Relaxed crystal structures

Lu2WO6 (P212121), relaxed in r2SCAN:
{"group": "P2_12_12_1", "cell": {"a": 5.136, "b": 8.938, "c": 9.753}, "sites": [["Lu", "4a", 0.0148, 0.1038, 0.4674], ["Lu", "4a", 0.0399, 0.2194, 0.8737], ["W", "4a", 0.0377, 0.4948, 0.3448], ["O", "4a", 0.09, 0.8421, 0.032], ["O", "4a", 0.1776, 0.9543, 0.302], ["O", "4a", 0.1779, 0.6383, 0.8182], ["O", "4a", 0.1976, 0.6412, 0.2345], ["O", "4a", 0.2344, 0.1154, 0.0698], ["O", "4a", 0.2469, 0.5896, 0.4955]]}
